Relaxed point defects in Cd2SnSiAs4 (I-4)

Each is one defect in a periodic cell, named by the atoms that it adds and removes. Nearby atoms may have rearranged, and its site needn't be the most stable one. Unless it was free, the lattice is the bulk crystal's, which may come from another functional.

P in place of one Si atom (As48Cd24PSi11Sn12, atomic moments summing to 0.5 μB), loosely relaxed in r2SCAN+rVV10:
96
Lattice="-9.0007 -9.0007 -5.7235 9.0007 -9.0007 -5.7235 6.0004 -6.0004 11.447" pbc="T T T"
As 1.624 -16.603 -9.917
Cd -0.011 -14.99 -8.584
As 1.626 -19.384 -7.268
As -4.384 -13.355 -7.259
As 1.606 -13.353 -7.246
Cd 2.992 -14.983 -5.726
Sn -6 -11.999 -5.724
Sn -0.017 -11.975 -5.734
Sn 5.999 -11.999 -5.722
Cd 3.003 -8.998 -5.712
Cd 8.999 -9 -5.712
As 4.649 -19.636 -4.211
As 1.39 -16.412 -4.2
As -1.403 -13.585 -4.223
As 4.634 -13.617 -4.195
As -4.649 -10.359 -4.211
As 1.358 -10.376 -4.195
As 7.363 -10.381 -4.195
As -1.37 -7.609 -4.195
As 4.639 -7.612 -4.194
Cd 3.028 -18.033 -2.855
Si 6.001 -14.998 -2.858
Cd -3.026 -11.969 -2.87
Cd 3.001 -11.993 -2.872
Cd 8.994 -12.01 -2.871
Si -6.01 -8.989 -2.864
Si -0.002 -8.99 -2.858
Si 6.005 -8.994 -2.857
Cd -3.007 -5.995 -2.855
Cd 2.995 -5.996 -2.865
P 0 -15.005 -2.847
As 4.627 -22.371 -1.527
As -1.389 -16.404 -1.502
As 4.623 -16.367 -1.527
As 1.4 -13.627 -1.504
As 7.38 -13.636 -1.523
As -1.387 -10.361 -1.53
As 4.626 -10.363 -1.532
As -4.628 -7.63 -1.523
As 1.383 -7.629 -1.525
As 7.394 -7.64 -1.522
As -1.379 -4.364 -1.521
Sn 3.01 -21.006 0
Cd 6.002 -18.002 0.003
Sn 3.025 -14.992 0.01
Sn 9.006 -15.006 -0.006
Cd -0.013 -11.991 0.001
Cd 6.006 -11.99 -0.005
Sn -3.002 -8.995 -0.001
Sn 3.005 -9.002 -0.009
Sn 9.014 -9.018 -0.007
Cd 0 -5.999 0.004
Cd 5.994 -6.001 -0.019
As 4.359 -19.374 1.525
As 1.638 -16.607 1.52
As 7.636 -16.617 1.521
As -1.626 -13.395 1.528
As 4.378 -13.359 1.533
As 10.366 -13.38 1.52
As 1.638 -10.617 1.517
As 7.638 -10.617 1.526
As -1.637 -7.379 1.528
As 4.366 -7.381 1.516
As 1.64 -4.62 1.524
Cd 6.017 -14.981 2.845
Cd 5.99 -9.003 2.847
Si 2.999 -17.985 2.86
Si 8.998 -17.993 2.869
Cd 0.005 -15.006 2.874
Cd 11.994 -14.995 2.864
Si -2.989 -12.005 2.863
Si 2.996 -11.993 2.864
Si 9.004 -12 2.864
Cd 0.002 -9.004 2.853
Si 3.004 -6.003 2.861
As 4.381 -16.602 4.171
As 10.38 -16.629 4.202
As 1.616 -13.358 4.199
As 7.628 -13.362 4.205
As -1.618 -10.63 4.194
As 4.374 -10.63 4.195
As 10.39 -10.64 4.198
As 1.624 -7.372 4.192
As 4.393 -4.641 4.187
Cd 3.002 -14.989 5.722
Sn -0.003 -11.992 5.726
Sn 5.994 -11.995 5.718
Cd 2.997 -9.005 5.725
Cd 9.021 -9.026 5.742
Sn 5.997 -6.009 5.729
Cd 3.005 -3.012 5.713
As 1.36 -10.376 7.255
As 7.355 -10.379 7.253
As 4.621 -7.62 7.258
Si 5.997 -8.992 8.593
As 7.378 -7.631 9.929

P in place of one Si atom (As24Cd12PSi5Sn6, charge +1), relaxed in HSE06:
48
Lattice="3.0002 -9.0007 -5.7235 3.0002 9.0007 -5.7235 9.0007 -3.0002 5.7235" pbc="T T T"
Cd 5.985 -2.983 -8.555
As 4.37 -4.636 -7.257
As 4.388 1.367 -7.286
As 7.616 -1.347 -7.247
Sn 6.002 -5.966 -5.741
Cd 2.997 -3.006 -5.717
Cd 8.964 -2.999 -5.716
Cd 14.997 -2.995 -5.721
Sn 5.965 -0.001 -5.743
Cd 3.007 2.951 -5.721
As 4.661 -7.614 -4.226
As 7.363 -4.391 -4.183
As 13.35 -4.391 -4.219
As 4.64 -1.619 -4.195
As 10.641 -1.627 -4.222
As 7.352 1.631 -4.186
As 4.66 4.363 -4.179
Si 5.999 -8.991 -2.869
Cd 3.018 -5.999 -2.892
Si 6.004 -2.999 -2.866
Si 11.99 -3.015 -2.878
Cd 2.983 -0.021 -2.879
P 6.003 2.987 -2.869
Si 12.011 2.987 -2.863
Cd 8.993 -6.001 -2.829
Cd 9.032 -0.022 -2.833
As 10.61 -10.37 -1.525
As 7.365 -7.635 -1.504
As 4.622 -4.371 -1.541
As 10.623 -4.369 -1.522
As 1.38 -1.65 -1.503
As 7.389 -1.641 -1.525
As 4.642 1.641 -1.541
As 10.642 1.623 -1.509
As 7.36 4.351 -1.541
Sn 9.001 -9 -0.013
Cd 6.012 -5.963 0.007
Sn 3.033 -3 -0.017
Sn 9.004 -3.01 -0.012
Cd 6.04 -0.005 0.01
Sn 8.999 2.962 -0.006
As 10.359 -7.393 1.524
As 7.655 -4.614 1.54
As 4.359 -1.369 1.518
As 10.353 -1.397 1.529
As 7.633 1.39 1.55
Cd 6.007 -2.986 2.827
Si 8.994 -0.015 2.857

P in place of one Si atom (As24Cd12PSi5Sn6, charge -1), relaxed in HSE06:
48
Lattice="3.0002 -9.0007 -5.7235 3.0002 9.0007 -5.7235 9.0007 -3.0002 5.7235" pbc="T T T"
Si 9.016 -0.025 -8.589
Cd 5.977 2.978 -8.569
Cd 5.97 -2.972 -8.512
As 4.361 -4.634 -7.225
As 7.699 -1.428 -7.234
As 4.416 1.343 -7.194
Cd 9.239 -3.127 -5.847
Cd 3.012 -8.969 -5.702
Sn 6.003 -5.969 -5.719
Cd 3.041 -2.934 -5.691
Sn 6.132 0.001 -5.725
As 4.668 -7.602 -4.176
As 13.392 -4.364 -4.17
As 7.4 -4.325 -4.248
As 10.653 -1.603 -4.192
As 4.677 -1.542 -4.167
As 4.559 4.415 -4.224
As 7.296 1.73 -4.114
P 5.085 2.225 -3.651
Cd 8.98 -5.985 -2.88
Si 6.009 -2.997 -2.893
Si 12.034 -2.974 -2.854
Cd 8.962 -0.009 -2.859
Si 11.99 2.979 -2.881
Cd 2.959 -0.015 -2.723
Cd 8.906 5.92 -2.657
As 7.279 4.115 -1.711
As 4.634 -4.374 -1.553
As 10.539 1.682 -1.582
As 10.618 -10.359 -1.535
As 7.368 -7.625 -1.502
As 10.633 -4.351 -1.536
As 1.348 -1.694 -1.473
As 7.393 -1.66 -1.52
As 4.62 1.615 -1.445
Cd 11.936 0.073 -0.097
Sn 8.972 3.156 -0.076
Sn 9.018 -8.988 -0.006
Cd 6.018 -5.943 0.044
Sn 3.048 -3.023 0.006
Sn 9.038 -2.99 0.014
Cd 6.094 -0.014 0.06
As 10.388 -7.369 1.518
As 10.396 -1.357 1.545
As 7.707 1.458 1.516
As 7.659 -4.557 1.578
As 4.414 -1.4 1.551
Si 8.994 0.011 2.844

P in place of one Si atom (As24Cd12PSi5Sn6, charge -3), relaxed in HSE06:
48
Lattice="3.0002 -9.0007 -5.7235 3.0002 9.0007 -5.7235 9.0007 -3.0002 5.7235" pbc="T T T"
Cd 6.226 -3.159 -8.85
Cd 6.003 3.066 -8.447
As 4.488 -4.634 -7.315
As 7.703 -1.454 -7.349
As 4.431 1.337 -7.14
Cd 9.196 -3.108 -5.866
Cd 3.033 -3.079 -5.77
Sn 6.145 -0.115 -5.756
Sn 6.056 -5.996 -5.706
Cd 8.719 3.175 -5.659
Cd 3.165 3.272 -5.708
Sn 5.604 6.277 -5.581
As 4.69 -1.702 -4.261
As 13.467 -4.395 -4.156
As 7.413 -4.331 -4.197
As 10.714 -1.659 -4.208
As 4.635 -7.54 -4.13
As 7.331 1.509 -4.088
As 5.015 4.126 -4.066
P 5.133 1.828 -3.43
Cd 2.973 0 -3.109
Si 6.05 -8.957 -2.847
Cd 8.962 -6 -2.826
Si 5.964 -3.053 -2.84
Si 12.107 -3.005 -2.841
Cd 9.092 -0.056 -2.84
Cd 8.808 5.95 -2.691
As 1.277 -1.419 -1.741
As 7.239 4.083 -1.705
As 7.4 -1.654 -1.551
As 10.556 -10.301 -1.547
As 10.655 -4.353 -1.518
As 10.618 1.712 -1.535
As 7.265 -7.519 -1.399
As 4.415 -4.111 -1.414
As 4.497 1.285 -1.307
Sn 8.989 3.181 -0.067
Cd 11.986 -11.895 0.001
Sn 8.975 -8.921 0.004
Sn 9.007 -2.984 -0.007
Cd 6.199 -0.056 0.165
As 10.369 -1.239 1.394
As 7.544 -4.535 1.505
As 10.346 -7.341 1.556
As 4.394 -1.32 1.551
As 7.742 1.5 1.571
Si 8.93 -5.906 2.807
Si 9.025 0.019 2.857

P in place of one Si atom (As24Cd12PSi5Sn6, charge -2, atomic moments summing to 0.5 μB), relaxed in HSE06:
48
Lattice="3.0002 -9.0007 -5.7235 3.0002 9.0007 -5.7235 9.0007 -3.0002 5.7235" pbc="T T T"
Cd 6.051 -3.086 -8.689
Cd 5.966 3.007 -8.519
As 4.417 -4.643 -7.252
As 7.681 -1.446 -7.313
As 4.406 1.352 -7.151
Cd 9.209 -3.106 -5.878
Cd 2.996 -8.933 -5.704
Sn 6.037 -5.994 -5.716
Cd 3.042 -2.997 -5.717
Sn 6.138 -0.052 -5.749
Cd 8.871 3.109 -5.663
Cd 3.078 3.225 -5.724
As 4.651 -7.571 -4.155
As 13.413 -4.369 -4.163
As 7.422 -4.334 -4.236
As 4.69 -1.611 -4.208
As 10.67 -1.629 -4.203
As 7.295 1.617 -4.094
As 4.83 4.338 -4.116
P 5.082 2.002 -3.529
Si 6.025 -8.994 -2.861
Si 6.008 -3.025 -2.885
Cd 2.948 -0.017 -2.893
Cd 9.018 -0.025 -2.852
Cd 8.972 -5.997 -2.849
Si 12.06 -2.978 -2.841
Cd 8.854 5.932 -2.67
As 7.247 4.097 -1.719
As 1.289 -1.568 -1.604
As 10.571 1.692 -1.55
As 10.586 -10.335 -1.541
As 7.311 -7.575 -1.452
As 10.646 -4.355 -1.524
As 4.549 -4.269 -1.522
As 7.406 -1.664 -1.534
As 4.576 1.421 -1.365
Sn 8.971 3.178 -0.078
Sn 8.991 -8.96 -0.005
Sn 9.036 -2.984 0.007
Sn 2.909 -2.874 0.009
Cd 6.173 -0.042 0.125
As 10.358 -7.355 1.531
As 7.601 -4.539 1.54
As 10.397 -1.292 1.475
As 7.733 1.485 1.55
As 4.418 -1.349 1.557
Si 8.943 -5.976 2.82
Si 9.01 0.012 2.854

Te in place of one As atom (As23Cd12Si6Sn6Te, charge -1), relaxed in r2SCAN+rVV10:
48
Lattice="3.0002 -9.0007 -5.7235 3.0002 9.0007 -5.7235 9.0007 -3.0002 5.7235" pbc="T T T"
Cd 6.001 0.027 -11.393
Cd 6.105 -2.95 -8.634
Cd 6.074 2.951 -8.508
As 4.382 -4.552 -7.253
As 7.781 -1.282 -7.322
As 4.385 1.37 -7.23
Sn 5.273 -1.009 -6.448
Cd 8.947 -3.011 -5.797
Sn 5.989 -5.912 -5.708
Cd 9.101 2.903 -5.655
Cd 3 2.976 -5.719
Cd 3.004 -3.01 -5.542
Te 7.096 1.402 -4.402
As 10.58 -1.612 -4.295
As 4.705 -7.604 -4.203
As 7.354 -4.315 -4.166
As 13.344 -4.326 -4.171
As 4.646 4.394 -4.231
As 4.562 -1.561 -3.917
Si 6.137 -8.977 -2.917
Cd 9.089 -5.865 -2.862
Si 11.961 -2.876 -2.884
Cd 9.036 -0.011 -2.886
Si 5.962 -2.994 -2.788
Si 12.019 2.968 -2.828
Si 5.988 3.06 -2.844
Cd 2.924 0.078 -2.689
As 7.504 -7.568 -1.587
As 10.65 -10.357 -1.519
As 10.685 -4.304 -1.466
As 7.427 -1.635 -1.508
As 10.607 1.619 -1.513
As 4.615 1.721 -1.477
As 7.413 4.396 -1.534
As 4.697 -4.435 -1.43
As 1.349 -1.659 -1.449
Cd 6.078 0.066 -0.056
Sn 9.017 -8.991 -0.022
Sn 3.059 -3.003 -0.006
Sn 9.016 -2.991 0.027
Sn 9.03 3.043 0.001
As 4.472 -1.35 1.444
As 7.653 1.439 1.536
As 10.372 -7.453 1.599
As 7.667 -4.633 1.571
As 10.366 -1.36 1.569
Cd 6.026 -2.968 2.852
Si 9.009 0.041 2.878

Te in place of one As atom (As47Cd24Si12Sn12Te, charge +1), relaxed in r2SCAN+rVV10:
96
Lattice="-9.0007 -9.0007 -5.7235 9.0007 -9.0007 -5.7235 6.0004 -6.0004 11.447" pbc="T T T"
As 1.64 -16.618 -9.936
Cd 0.01 -15.008 -8.612
As 1.658 -19.435 -7.302
As -4.368 -13.381 -7.255
As 1.604 -13.358 -7.272
Cd 3.188 -14.88 -5.878
Sn 0.012 -11.984 -5.719
Sn 6.02 -11.989 -5.728
As 4.68 -19.662 -4.23
Te 1.369 -16.396 -4.233
As -1.398 -13.585 -4.207
As 4.657 -13.586 -4.173
As -4.638 -10.383 -4.22
As 1.37 -10.367 -4.202
As 7.372 -10.371 -4.2
As -1.356 -7.625 -4.209
As 4.623 -7.619 -4.208
Si 6.012 -15.002 -2.858
Cd -3.023 -11.974 -2.852
Cd 2.997 -11.969 -2.868
Cd 8.993 -12.042 -2.912
Si -6 -9.003 -2.89
Si 0.003 -8.997 -2.859
Si 5.984 -9.002 -2.879
Cd -2.98 -6.001 -2.883
Cd 2.998 -5.999 -2.865
Cd 3.166 -18.142 -2.729
Si -0.098 -14.872 -2.745
As -4.579 -7.676 -1.562
As 7.37 -7.628 -1.556
As 4.626 -22.375 -1.527
As -1.394 -16.364 -1.491
As 4.641 -16.349 -1.493
As 1.397 -13.592 -1.49
As 7.388 -13.634 -1.526
As -1.366 -10.377 -1.528
As 4.628 -10.367 -1.522
As 1.388 -7.637 -1.532
As -1.377 -4.373 -1.523
Sn 8.899 -9.185 -0.153
Cd 0.003 -18.002 0.024
Cd 6.022 -18.012 0.017
Sn 2.992 -15.009 0.026
Sn 9.008 -15.005 -0.007
Cd -0.005 -11.976 0.042
Cd 5.981 -12.025 -0.002
Sn -2.968 -9.006 0.001
Sn 3.001 -9.003 -0.004
Cd 0.003 -6.013 -0.008
Cd 5.992 -6.016 0.006
Sn 3.008 -3.016 -0.012
As 4.368 -19.389 1.52
As 1.638 -16.63 1.543
As 7.643 -16.61 1.525
As -1.62 -13.401 1.538
As 4.359 -13.387 1.535
As 10.368 -13.394 1.53
As 1.644 -10.605 1.54
As -1.627 -7.382 1.533
As 4.36 -7.384 1.523
As 1.647 -4.64 1.506
As 7.601 -10.641 1.552
Si 3.014 -18.011 2.868
Si 9.005 -17.993 2.856
Cd 0.01 -15.011 2.88
Cd 6.008 -14.998 2.86
Cd 12.001 -15.007 2.876
Si -2.975 -12.018 2.873
Si 3.004 -11.994 2.87
Si 9.014 -12.011 2.861
Cd 0.006 -8.998 2.876
Cd 5.981 -8.98 2.87
Si 3.004 -6.002 2.866
As 4.393 -16.637 4.192
As 10.381 -16.641 4.202
As 1.63 -13.367 4.199
As 7.625 -13.363 4.193
As -1.61 -10.635 4.199
As 4.389 -10.634 4.203
As 10.375 -10.64 4.216
As 1.63 -7.369 4.202
As 4.392 -4.639 4.195
Cd -2.992 -15.007 5.718
Cd 3.012 -15.004 5.716
Cd 9.001 -15.001 5.71
Sn 0.014 -12 5.718
Sn 6.009 -12.002 5.722
Sn 12.009 -12.016 5.726
Cd 2.999 -9.008 5.729
Cd 3.006 -3.036 5.737
Sn 5.979 -6 5.755
As 1.365 -10.386 7.254
As 7.362 -10.383 7.251
As 4.622 -7.629 7.264
Si 6.002 -9.003 8.592
As 7.387 -7.645 9.924

Te in place of one As atom (As23Cd12Si6Sn6Te, charge +1), relaxed in HSE06:
48
Lattice="3.0002 -9.0007 -5.7235 3.0002 9.0007 -5.7235 9.0007 -3.0002 5.7235" pbc="T T T"
Cd 5.963 -3.01 -8.604
As 7.646 -1.423 -7.29
As 4.366 1.368 -7.284
As 4.373 -4.63 -7.239
Sn 5.899 -0.167 -5.878
Sn 5.969 -5.994 -5.711
Cd 8.979 -3.021 -5.682
Cd 3.011 2.98 -5.708
Cd 3.009 8.977 -5.731
As 4.627 -7.626 -4.196
As 7.346 -4.402 -4.179
As 13.357 -4.389 -4.209
As 4.61 -1.626 -4.175
As 10.664 -1.642 -4.227
Te 7.354 1.604 -4.227
As 4.625 4.412 -4.211
Si 5.994 -9.008 -2.885
Cd 3.013 -6.001 -2.871
Cd 9.016 -5.995 -2.856
Si 6.002 -3.001 -2.868
Si 11.993 -3.023 -2.88
Cd 2.993 0.036 -2.862
Si 5.909 3.117 -2.753
Cd 9.155 -0.118 -2.731
As 7.409 -7.675 -1.553
As 10.637 -10.372 -1.52
As 4.609 -4.355 -1.534
As 10.617 -4.364 -1.516
As 1.399 -1.636 -1.537
As 7.374 -1.636 -1.51
As 4.601 1.649 -1.489
As 10.644 1.654 -1.495
As 7.405 4.398 -1.497
Cd 6.182 -5.887 -0.131
Sn 9.019 -9.014 -0.016
Cd 11.976 -6.018 0.014
Sn 3.008 -2.985 -0.01
Sn 9.01 -2.993 0
Cd 6.015 0.014 0.015
Sn 8.997 2.987 0.008
As 10.349 -7.402 1.534
As 4.363 -1.375 1.513
As 10.357 -1.372 1.527
As 7.643 1.387 1.54
As 7.659 -4.583 1.564
Si 9.012 -6.006 2.86
Cd 5.998 -2.959 2.864
Si 9.002 0.001 2.866

Te in place of one As atom (As23Cd12Si6Sn6Te, atomic moments summing to 0.5 μB), relaxed in HSE06:
48
Lattice="3.0002 -9.0007 -5.7235 3.0002 9.0007 -5.7235 9.0007 -3.0002 5.7235" pbc="T T T"
Cd 6.001 -0.01 -11.424
Cd 6.017 -2.935 -8.575
As 7.775 -1.371 -7.316
As 4.353 1.421 -7.301
As 4.397 -4.593 -7.238
Sn 5.574 -0.586 -6.166
Sn 5.988 -5.965 -5.705
Cd 8.979 -3.059 -5.723
Cd 3.006 3.001 -5.707
Cd 3.011 -3.016 -5.64
Te 7.145 1.448 -4.356
As 10.609 -1.618 -4.272
As 4.666 -7.62 -4.202
As 7.343 -4.369 -4.16
As 13.34 -4.35 -4.185
As 4.621 4.427 -4.199
As 4.542 -1.642 -3.977
Si 6.091 -8.982 -2.919
Cd 3.055 -5.993 -2.852
Si 11.967 -2.933 -2.893
Si 12.011 2.981 -2.85
Cd 9.07 -5.921 -2.842
Si 5.987 -3.019 -2.793
Cd 9.067 -0.04 -2.844
Cd 2.95 0.082 -2.752
Si 5.948 3.08 -2.82
As 7.466 -7.616 -1.572
As 10.653 -10.355 -1.52
As 4.655 -4.413 -1.451
As 10.677 -4.325 -1.483
As 1.371 -1.655 -1.495
As 7.42 -1.646 -1.512
As 10.616 1.636 -1.516
As 4.624 1.688 -1.475
As 7.414 4.386 -1.536
Sn 9.017 -9.005 -0.026
Cd 6.112 -6.039 0.008
Sn 3.025 -2.999 -0.005
Sn 9.021 -3.001 0.017
Cd 6.072 0.033 -0.029
Sn 9.015 3.018 -0.003
As 10.352 -7.417 1.546
As 4.425 -1.36 1.457
As 10.361 -1.361 1.545
As 7.656 1.422 1.54
As 7.66 -4.612 1.562
Cd 6.017 -2.951 2.853
Si 9.015 0.033 2.872

Te in place of one As atom (As23Cd12Si6Sn6Te, charge -1), relaxed in HSE06:
48
Lattice="3.0002 -9.0007 -5.7235 3.0002 9.0007 -5.7235 9.0007 -3.0002 5.7235" pbc="T T T"
Cd 6.004 0.025 -11.391
Cd 6.098 -2.955 -8.643
Cd 6.069 2.949 -8.509
As 4.38 -4.548 -7.254
As 7.771 -1.284 -7.329
As 4.389 1.364 -7.229
Sn 5.279 -1.001 -6.453
Cd 8.944 -2.995 -5.783
Sn 5.982 -5.915 -5.717
Cd 3.009 2.971 -5.71
Cd 9.09 2.909 -5.65
Cd 3.009 -3.007 -5.538
Te 7.076 1.39 -4.413
As 10.587 -1.598 -4.282
As 4.714 -7.603 -4.199
As 7.34 -4.32 -4.168
As 13.334 -4.334 -4.177
As 4.668 4.387 -4.223
As 4.584 -1.552 -3.927
Si 6.135 -8.979 -2.912
Cd 9.085 -5.87 -2.857
Si 11.969 -2.877 -2.886
Cd 9.028 -0.002 -2.881
Si 5.958 -2.998 -2.784
Si 6.014 3.05 -2.846
Si 12.019 2.972 -2.826
Cd 2.937 0.079 -2.697
As 7.494 -7.57 -1.579
As 10.645 -10.357 -1.516
As 10.697 -4.307 -1.473
As 1.355 -1.658 -1.454
As 7.423 -1.637 -1.513
As 10.616 1.621 -1.505
As 4.622 1.731 -1.481
As 7.404 4.402 -1.521
As 4.686 -4.434 -1.427
Cd 6.076 0.067 -0.055
Sn 9.014 -8.989 -0.025
Sn 3.055 -3.001 -0.006
Sn 9.022 -2.995 0.013
Sn 9.025 3.037 -0.008
As 4.462 -1.352 1.444
As 7.664 1.437 1.538
As 10.361 -7.452 1.596
As 7.679 -4.625 1.568
As 10.354 -1.365 1.567
Cd 6.022 -2.97 2.854
Si 9.01 0.038 2.886

Mo in place of one Sn atom (As24Cd12MoSi6Sn5, charge +2), relaxed in r2SCAN+rVV10:
48
Lattice="3.0002 -9.0007 -5.7235 3.0002 9.0007 -5.7235 9.0007 -3.0002 5.7235" pbc="T T T"
Cd 5.951 -2.947 -8.516
Cd 6.001 2.944 -8.489
As 4.378 -4.637 -7.218
As 7.536 -1.189 -7.085
As 4.364 1.217 -7.134
Sn 5.986 -6.053 -5.745
Cd 8.954 -3.024 -5.714
Mo 5.953 0.027 -5.74
Cd 9.051 2.95 -5.689
As 4.892 -1.613 -4.37
As 10.623 -1.591 -4.251
As 7.183 1.564 -4.339
As 4.605 -7.629 -4.18
As 7.355 -4.437 -4.197
As 13.369 -4.371 -4.222
As 4.59 4.454 -4.173
Cd 3.058 -0.021 -2.966
Si 6.015 -8.961 -2.863
Cd 9.055 -6.021 -2.877
Si 11.951 -3.022 -2.903
Cd 8.951 -0.011 -2.918
Si 5.94 3.034 -2.875
Si 6.041 -3.079 -2.805
Cd 9.005 6.002 -2.832
As 1.44 -1.629 -1.586
As 10.59 1.631 -1.595
As 10.656 -10.384 -1.544
As 7.413 -7.626 -1.516
As 4.621 -4.388 -1.466
As 10.604 -4.366 -1.513
As 7.369 -1.623 -1.525
As 4.632 1.59 -1.543
As 7.353 4.367 -1.539
Sn 9.065 -9.002 -0.022
Cd 11.977 -5.981 0.02
Sn 3.003 -2.974 0.009
Sn 8.986 -2.99 -0.004
Cd 0.041 -0.023 -0.038
Cd 5.99 -0.014 0.031
Cd 11.991 0.066 -0.005
Sn 8.992 2.99 -0.021
As 7.632 -4.615 1.548
As 10.388 -1.382 1.499
As 7.653 1.36 1.517
As 10.42 -7.417 1.577
As 4.354 -1.384 1.575
Si 9.023 -6.008 2.842
Si 9.03 -0.009 2.853

Mo in place of one Sn atom (As24Cd12MoSi6Sn5, atomic moments summing to 1.7 μB), relaxed in r2SCAN+rVV10:
48
Lattice="3.0002 -9.0007 -5.7235 3.0002 9.0007 -5.7235 9.0007 -3.0002 5.7235" pbc="T T T"
Cd 5.991 -2.947 -8.527
Cd 5.99 2.948 -8.499
As 4.369 -4.619 -7.231
As 7.575 -1.257 -7.164
As 4.405 1.253 -7.157
Sn 5.985 -6.008 -5.73
Cd 2.992 -2.973 -5.68
Cd 8.955 -3 -5.727
Mo 5.986 -0.013 -5.738
Cd 9.017 2.943 -5.69
Cd 3.013 3.021 -5.74
As 4.773 -1.591 -4.283
As 7.211 1.578 -4.306
As 4.628 -7.616 -4.179
As 7.366 -4.408 -4.188
As 13.362 -4.379 -4.21
As 10.623 -1.609 -4.216
As 4.602 4.425 -4.178
Si 6.007 -9.006 -2.865
Cd 9.02 -6.015 -2.874
Si 11.985 -3 -2.871
Cd 3.053 -0.034 -2.918
Cd 8.942 0.023 -2.942
Si 5.965 3.011 -2.869
Si 6.007 -3.029 -2.847
As 10.594 1.615 -1.569
As 10.645 -10.381 -1.538
As 7.405 -7.64 -1.526
As 4.63 -4.386 -1.492
As 10.614 -4.377 -1.527
As 1.406 -1.634 -1.548
As 7.393 -1.635 -1.536
As 4.607 1.629 -1.529
As 7.359 4.381 -1.539
Sn 9.031 -9.013 -0.011
Sn 3.004 -2.999 0.001
Sn 9.003 -2.999 -0.008
Cd 0.026 -0.011 -0.001
Cd 6.004 -0.006 -0.015
Sn 8.993 3.002 -0.022
As 7.643 -4.632 1.527
As 4.374 -1.381 1.529
As 10.388 -1.388 1.52
As 7.646 1.371 1.513
As 10.401 -7.416 1.563
Si 9.013 -6.019 2.855
Cd 6.009 -3.002 2.863
Si 9.021 -0.003 2.852

Mo in place of one Sn atom (As24Cd12MoSi6Sn5, charge -2), loosely relaxed in r2SCAN+rVV10:
48
Lattice="3.0002 -9.0007 -5.7235 3.0002 9.0007 -5.7235 9.0007 -3.0002 5.7235" pbc="T T T"
Cd 6.023 -0.01 -11.415
Si 8.995 -0.054 -8.594
Cd 6.052 -2.931 -8.541
Cd 5.95 2.899 -8.478
As 4.38 -4.599 -7.245
As 7.549 -1.242 -7.15
As 4.467 1.194 -7.1
Cd 3.068 2.962 -5.759
Sn 5.996 -5.992 -5.722
Cd 8.925 -2.943 -5.737
Mo 6.018 -0.023 -5.703
Sn 11.997 -0.029 -5.722
Cd 9.011 2.93 -5.677
Sn 6.009 5.971 -5.718
Cd 3.033 -2.98 -5.635
As 4.781 -1.565 -4.277
As 7.245 1.546 -4.311
As 4.645 -7.608 -4.171
As 7.366 -4.38 -4.168
As 13.355 -4.382 -4.187
As 10.606 -1.623 -4.179
As 4.623 4.389 -4.17
Cd 9.021 -5.998 -2.866
Cd 3.091 -0.045 -2.895
Cd 8.937 0.041 -2.928
Si 6.039 3.003 -2.867
Si 12.023 2.955 -2.853
Cd 9.008 5.979 -2.858
Si 5.969 -3.021 -2.834
Si 12.008 -2.974 -2.843
As 10.642 -10.381 -1.529
As 7.397 -7.653 -1.543
As 4.62 -4.425 -1.491
As 10.644 -4.388 -1.505
As 7.41 -1.659 -1.522
As 1.402 -1.64 -1.526
As 10.625 1.582 -1.533
As 4.632 1.666 -1.527
As 7.346 4.414 -1.495
Sn 9.033 -3.002 0.013
Cd 6.023 0.005 -0.034
Sn 9.014 3.012 -0.035
As 7.662 -4.649 1.535
As 4.397 -1.392 1.504
As 7.654 1.38 1.519
As 10.399 -7.434 1.56
As 10.405 -1.381 1.552
Si 9.026 0.006 2.862

Mo in place of one Sn atom (As24Cd12MoSi6Sn5, charge -4), relaxed in r2SCAN+rVV10:
48
Lattice="3.0002 -9.0007 -5.7235 3.0002 9.0007 -5.7235 9.0007 -3.0002 5.7235" pbc="T T T"
Cd 5.984 0.023 -11.376
Cd 6.054 -2.85 -8.571
Si 8.922 -0.105 -8.578
Cd 5.874 2.889 -8.525
As 4.365 -4.554 -7.328
As 7.416 -1.179 -7.053
As 4.564 1.184 -7.003
Cd 3.123 3.005 -5.785
Sn 5.931 -5.963 -5.75
Cd 2.991 -2.963 -5.704
Cd 8.872 -2.878 -5.73
Sn 11.986 -0.016 -5.749
Cd 9.047 2.909 -5.696
Mo 6.009 0.006 -5.515
As 4.628 -7.576 -4.161
As 7.331 -4.375 -4.193
As 4.695 -1.603 -4.247
As 10.598 -1.596 -4.196
As 7.283 1.637 -4.249
As 4.63 4.453 -4.166
As 13.301 -4.335 -4.15
Cd 8.92 0.023 -2.972
Cd 8.979 -5.978 -2.862
Cd 3.02 -0.034 -2.914
Si 12.01 2.949 -2.858
Cd 8.98 5.949 -2.864
Si 5.92 -3.049 -2.839
Si 12.012 -2.881 -2.788
Si 6.027 3.065 -2.846
As 10.635 -10.385 -1.568
As 7.367 -7.684 -1.587
As 10.628 1.559 -1.562
As 4.584 1.693 -1.554
As 4.6 -4.474 -1.499
As 10.601 -4.338 -1.522
As 7.375 -1.659 -1.547
As 1.366 -1.631 -1.498
As 7.309 4.446 -1.43
Cd 6.001 0.037 -0.06
Sn 3.037 -3.012 -0.012
Sn 8.997 -2.983 0.014
Sn 9.039 3.022 -0.031
As 10.385 -7.398 1.526
As 7.648 -4.655 1.539
As 4.417 -1.383 1.509
As 10.404 -1.333 1.492
As 7.623 1.403 1.511
Si 9.004 0.015 2.827
